Relaxed structures: R-3 CaSnO3(0001) on R-3c LaAlO3(10-11)

2 cells of CaSnO3(0001) on 2 of LaAlO3(10-11), with [1-210] along [1-210]; the film is strained by −2.8% and −3.0% in the plane and +2.7% along its normal. The learned potential PET-MAD placed the film on the substrate, for up to three pairs of terminations. DFT then relaxed up to 6 Å on each side of the interface, with the rest of the substrate held and the rest of the film rigid, and the same atoms of each slab alone.

The interface (18 Al, 16 Ca, 18 La, 102 O and 16 Sn atoms), relaxed in r2SCAN+rVV10:
170
Lattice="-2.6799 4.6299 0 -7.9989 -4.6299 0 0 0 56" pbc="T T F"
O -4.753 -2.666 7.406
La -2.863 -1.477 7.671
O -4.018 0.647 7.87
O -3.156 3.271 8.006
Al -2.894 1.679 8.877
Al -7.982 1.533 8.955
O -2.518 -0.115 9.745
O -7.948 -0.041 9.714
O -1.377 2.182 9.815
La -2.737 4.594 9.833
O -6.639 -2.395 9.866
La -5.338 0.006 9.909
O -6.629 2.299 9.871
O -4.038 2.103 10.195
Al -8.045 -1.563 10.81
Al -2.682 -1.536 11.008
O -9.414 -0.734 11.902
O -4.087 -0.658 11.912
O -6.748 -0.712 12.012
O -8.031 -3.025 12.123
O -1.42 -0.69 12.095
La -8.067 1.508 12.09
La -2.639 1.53 12.078
O -5.5 1.631 12.212
Al -5.37 -0.004 13.134
Al -2.696 4.61 13.122
O -5.355 -1.641 14.103
O -2.695 2.989 14.103
La -8.024 -1.554 14.226
La -2.685 -1.554 14.226
O -9.289 0.631 14.226
O -3.95 0.631 14.226
O -6.619 0.718 14.349
O -1.28 0.718 14.349
Al -5.35 -3.096 15.318
Al -2.69 1.534 15.318
O -6.76 -2.28 16.286
O -4.1 2.349 16.286
O -4.09 -2.194 16.409
La -5.355 -0.009 16.409
La -0.015 -0.009 16.409
O -1.431 2.436 16.409
O -8.024 0.078 16.532
O -2.685 0.078 16.532
Al -8.019 -1.551 17.501
Al -2.68 -1.551 17.501
O -8.014 -3.18 18.47
O -5.355 1.449 18.47
La -5.345 -3.094 18.592
O -6.609 -0.909 18.592
La -2.685 1.536 18.592
O -3.95 3.721 18.592
O -9.279 -0.822 18.715
O -3.939 -0.822 18.715
Al -5.35 -0.006 19.684
Al -0.01 -0.006 19.684
O -6.76 0.81 20.653
O -1.42 0.81 20.653
O -6.75 -3.733 20.776
La -8.014 -1.548 20.776
La -2.675 -1.548 20.776
O -4.09 0.897 20.776
O -5.345 -1.461 20.898
O -2.685 3.169 20.898
Al -8.018 1.517 21.892
Al -2.677 1.522 21.887
O -7.99 -0.156 22.716
O -2.664 -0.125 22.824
La -5.343 0.021 22.886
La -0.024 -0.006 22.915
O -1.274 2.147 22.997
O -6.615 2.165 23.037
O -6.618 -2.433 23.142
O -3.952 2.232 23.154
Al -8.012 -1.51 24.05
Al -2.638 -1.524 24.205
O -9.395 -0.613 24.826
O -4.049 -0.624 25.022
O -6.764 -0.499 24.961
La -2.596 1.586 25.134
La -5.404 -2.982 25.211
O -1.324 -0.524 25.155
O -8.051 -2.903 25.511
O -5.36 1.691 25.526
Al -5.396 -0.001 25.958
Al -10.458 -0.076 26.152
O -2.425 2.935 27.071
O -9.017 0.655 27.176
O -5.703 -1.055 27.272
La -8.044 -1.394 27.811
Ca -4.931 -2.349 28.933
Ca -3.083 2.024 29.037
O -1.626 0.446 29.743
O -5.158 2.291 29.695
O -4.277 -0.39 29.763
O -7.185 0.261 29.822
O -7.135 -2.47 29.874
O -9.635 -1.039 29.886
Sn -7.935 -4.108 30.811
Sn -5.487 0.693 30.904
Sn -2.742 -0.8 31.054
Sn -8.001 -1.036 31.192
O -3.677 3.883 32.102
O -8.606 -2.655 32.214
O -6.293 -0.666 32.244
O -9.1 0.33 32.224
O -3.784 0.594 32.158
O -6.13 2.196 32.16
Ca -5.403 -2.505 33.209
Ca -2.656 2.2 33.184
Ca -8.039 -4.032 34.032
Ca -5.349 0.628 34.032
O -6.952 -2.317 35.035
O -9.77 -1.17 35.031
O -4.431 -1.17 35.031
O -7.377 0.71 35.031
O -2.038 0.71 35.031
O -4.292 2.313 35.035
Sn -8.03 -0.924 36.048
Sn -2.691 -0.924 36.048
Sn -5.36 -2.469 36.395
Sn -2.701 2.161 36.395
O -8.959 -2.224 37.412
O -6.44 -1.078 37.409
O -8.694 0.527 37.411
O -3.354 0.527 37.411
O -6.3 2.406 37.412
O -3.78 3.552 37.409
Ca -8.024 -4.008 38.416
Ca -5.365 0.622 38.416
Ca -8.033 -0.929 39.248
Ca -2.693 -0.929 39.248
O -7.097 -2.713 40.253
O -10.044 -0.833 40.253
O -4.704 -0.833 40.253
O -6.959 0.77 40.256
O -1.619 0.77 40.256
O -4.438 1.917 40.253
Sn -5.357 -2.467 41.269
Sn -2.698 2.163 41.269
Sn -8.027 -4.012 41.617
Sn -5.367 0.618 41.617
O -9.106 -2.621 42.631
O -6.021 -1.016 42.632
O -8.966 0.863 42.633
O -3.627 0.863 42.633
O -6.446 2.009 42.631
O -3.361 3.614 42.632
Ca -8.031 -0.922 43.638
Ca -2.692 -0.922 43.638
Ca -5.36 -2.468 44.465
Ca -2.701 2.162 44.465
O -7.371 -2.404 45.47
O -9.647 -0.752 45.471
O -4.308 -0.752 45.471
O -7.083 0.393 45.47
O -1.744 0.393 45.47
O -4.711 2.226 45.47
Sn -8.025 -4.007 46.575
Sn -5.366 0.623 46.575
Sn -8.034 -0.922 46.771
Sn -2.695 -0.922 46.771
O -8.7 -2.508 47.84
O -6.326 -0.713 47.837
O -9.07 0.45 47.84
O -3.731 0.45 47.84
O -6.04 2.122 47.84
O -3.667 3.917 47.837
Ca -5.361 -2.463 48.617
Ca -2.702 2.167 48.617

The strained slab of R-3 CaSnO3(0001) alone (16 Ca, 48 O and 16 Sn atoms), relaxed in r2SCAN+rVV10:
80
Lattice="-2.6799 4.6299 0 -7.9989 -4.6299 0 0 0 33.6" pbc="T T F"
Ca -5.35 -2.481 7.05
Ca -2.694 2.147 7.05
O -7.362 -2.441 7.782
O -9.659 -0.757 7.784
O -4.318 -0.752 7.781
O -7.058 0.388 7.783
O -1.717 0.388 7.784
O -4.707 2.192 7.781
Sn -8.017 -4.023 8.86
Sn -5.359 0.608 8.86
Sn -8.027 -0.938 9.047
Sn -2.688 -0.935 9.048
O -8.688 -2.539 10.152
O -6.308 -0.714 10.152
O -9.079 0.441 10.152
O -3.74 0.445 10.151
O -6.031 2.093 10.151
O -3.649 3.915 10.152
Ca -5.354 -2.478 11.172
Ca -2.693 2.154 11.172
Ca -8.021 -4.024 11.999
Ca -5.362 0.607 11.999
O -6.947 -2.324 13.002
O -9.766 -1.177 12.999
O -4.426 -1.177 12.999
O -7.373 0.703 12.999
O -2.033 0.703 12.999
O -4.288 2.306 13.002
Sn -8.026 -0.932 14.016
Sn -2.686 -0.932 14.016
Sn -5.356 -2.476 14.363
Sn -2.696 2.154 14.363
O -8.955 -2.231 15.38
O -6.435 -1.085 15.377
O -8.689 0.52 15.379
O -3.35 0.52 15.379
O -6.295 2.399 15.38
O -3.775 3.545 15.377
Ca -8.02 -4.016 16.384
Ca -5.36 0.614 16.384
Ca -8.028 -0.936 17.216
Ca -2.689 -0.936 17.216
O -7.093 -2.72 18.221
O -10.039 -0.84 18.22
O -4.7 -0.84 18.22
O -6.954 0.762 18.224
O -1.615 0.762 18.224
O -4.433 1.91 18.221
Sn -5.353 -2.475 19.237
Sn -2.693 2.155 19.237
Sn -8.022 -4.019 19.584
Sn -5.362 0.61 19.584
O -9.101 -2.628 20.598
O -6.016 -1.024 20.6
O -8.961 0.855 20.601
O -3.622 0.855 20.601
O -6.442 2.001 20.598
O -3.357 3.606 20.6
Ca -8.026 -0.929 21.605
Ca -2.687 -0.929 21.605
Ca -5.356 -2.475 22.433
Ca -2.696 2.155 22.433
O -7.366 -2.411 23.437
O -9.642 -0.76 23.439
O -4.303 -0.759 23.439
O -7.079 0.386 23.438
O -1.739 0.386 23.438
O -4.707 2.219 23.437
Sn -8.021 -4.015 24.543
Sn -5.361 0.615 24.543
Sn -8.03 -0.93 24.739
Sn -2.69 -0.93 24.739
O -8.695 -2.515 25.808
O -6.322 -0.72 25.805
O -9.066 0.443 25.808
O -3.727 0.443 25.808
O -6.036 2.114 25.808
O -3.662 3.91 25.805
Ca -5.357 -2.471 26.585
Ca -2.697 2.159 26.585

The interface (18 Al, 16 Ca, 18 La, 102 O and 16 Sn atoms), relaxed in r2SCAN+rVV10:
170
Lattice="-2.6799 4.6299 0 -7.9989 -4.6299 0 0 0 56" pbc="T T F"
O -4.789 -2.456 7.255
La -5.359 2.953 7.489
O -4.066 1.019 7.596
O -1.353 0.257 7.749
Al -2.611 1.28 8.628
Al -5.303 -3.054 8.759
O -8.142 -0.026 9.46
La -0.034 -0.005 9.636
O -1.362 2.174 9.642
O -6.57 -2.244 9.685
La -5.304 -0.007 9.726
O -6.543 2.113 9.704
O -3.908 2.468 9.698
O -2.909 -0.06 9.785
Al -8.044 -1.533 10.61
Al -5.334 3.061 10.803
O -4.108 -0.907 11.817
O -9.399 -0.793 11.75
O -6.765 -0.633 11.79
La -2.653 1.562 11.828
O -7.96 -3.048 11.877
O -1.423 -0.66 11.882
La -8.059 1.513 11.892
O -5.233 1.535 11.9
Al -5.338 -0.035 12.929
Al -2.69 4.606 12.918
O -5.355 -1.641 13.896
O -2.695 2.989 13.896
La -8.024 -1.554 14.018
La -2.685 -1.554 14.018
O -9.289 0.631 14.018
O -3.95 0.631 14.018
O -6.619 0.718 14.141
O -1.28 0.718 14.141
Al -5.35 -3.096 15.11
Al -2.69 1.534 15.11
O -6.76 -2.28 16.079
O -4.1 2.349 16.079
O -4.09 -2.194 16.202
La -5.355 -0.009 16.202
La -0.015 -0.009 16.202
O -1.431 2.436 16.202
O -8.024 0.078 16.325
O -2.685 0.078 16.325
Al -8.019 -1.551 17.293
Al -2.68 -1.551 17.293
O -8.014 -3.18 18.262
O -5.355 1.449 18.262
La -5.345 -3.094 18.385
O -6.609 -0.909 18.385
La -2.685 1.536 18.385
O -3.95 3.721 18.385
O -9.279 -0.822 18.508
O -3.939 -0.822 18.508
Al -5.35 -0.006 19.477
Al -0.01 -0.006 19.477
O -6.76 0.81 20.445
O -1.42 0.81 20.445
O -6.75 -3.733 20.568
La -8.014 -1.548 20.568
La -2.675 -1.548 20.568
O -4.09 0.897 20.568
O -5.345 -1.461 20.691
O -2.685 3.169 20.691
Al -5.365 -3.092 21.649
Al -2.695 1.544 21.692
O -8.127 -0.078 22.596
O -2.766 -0.083 22.692
La -5.316 0.015 22.695
La -0.035 -0.02 22.75
O -6.614 -2.303 22.811
O -6.641 2.14 22.838
O -1.291 2.143 22.796
O -3.988 2.312 22.85
Al -8.036 -1.513 23.846
Al -5.336 3.084 23.983
O -6.757 -0.482 24.698
La -5.393 -3.103 24.809
O -9.466 -0.752 24.805
O -4.124 -0.861 24.946
O -1.348 -0.59 24.91
O -7.771 -2.925 25.018
La -2.643 1.629 25.029
O -5.173 1.604 25.171
Al -5.438 -0.022 25.768
Al -8.125 -4.396 25.963
O -1.428 1.154 26.976
O -6.058 -0.482 27.284
O -9.784 -0.066 27.35
La -8.17 -1.555 27.926
Ca -0.772 -0.191 28.997
Ca -5.347 0.246 29.239
O -4.643 2.276 29.832
O -2.776 0.18 29.883
O -1.899 3.043 29.933
O -7.531 -2.976 29.962
O -4.748 -1.732 29.951
O -7.55 -0.106 29.961
Sn -5.719 -3.132 30.944
Sn -3.09 1.77 31.029
Sn -3.146 -1.376 31.216
Sn -8.341 -1.542 31.292
O -6.646 -1.819 32.331
O -8.992 0.082 32.329
O -3.837 0.238 32.292
O -6.765 1.766 32.272
O -4.063 3.061 32.312
O -1.502 1.786 32.351
Ca -5.791 0.051 33.325
Ca -0.358 0.108 33.342
Ca -5.708 -3.007 34.157
Ca -3.095 1.617 34.163
O -7.741 -3.094 35.167
O -4.815 -1.217 35.163
O -7.332 -0.078 35.163
O -1.992 -0.078 35.163
O -5.081 1.536 35.167
O -2.155 3.413 35.163
Sn -8.412 -1.465 36.18
Sn -3.072 -1.465 36.18
Sn -5.742 0.081 36.527
Sn -0.403 0.08 36.527
O -6.822 -1.307 37.544
O -9.339 -0.167 37.543
O -4 -0.167 37.543
O -6.411 1.709 37.541
O -1.072 1.709 37.541
O -4.162 3.323 37.544
Ca -5.74 -3.006 38.548
Ca -3.081 1.624 38.548
Ca -8.406 -1.465 39.38
Ca -3.067 -1.465 39.38
O -7.325 -3.165 40.385
O -5.075 -1.55 40.388
O -7.488 0.326 40.385
O -2.148 0.326 40.385
O -4.665 1.465 40.385
O -2.415 3.079 40.388
Sn -5.745 0.079 41.401
Sn -0.406 0.079 41.401
Sn -5.736 -3.006 41.749
Sn -3.076 1.624 41.749
O -6.404 -1.377 42.763
O -9.495 0.237 42.765
O -4.156 0.237 42.765
O -6.673 1.377 42.764
O -1.334 1.377 42.764
O -3.745 3.252 42.763
Ca -8.413 -1.463 43.77
Ca -3.074 -1.463 43.77
Ca -5.743 0.081 44.597
Ca -0.404 0.081 44.597
O -7.457 -2.773 45.602
O -4.686 -1.63 45.602
O -7.755 0.023 45.603
O -2.416 0.023 45.603
O -4.798 1.856 45.602
O -2.027 3 45.602
Sn -5.74 -3.005 46.707
Sn -3.081 1.625 46.707
Sn -8.411 -1.46 46.903
Sn -3.071 -1.46 46.903
O -6.704 -1.673 47.972
O -9.085 0.122 47.972
O -3.746 0.122 47.972
O -6.784 1.793 47.969
O -1.445 1.793 47.969
O -4.045 2.957 47.972
Ca -5.747 0.084 48.749
Ca -0.407 0.084 48.749
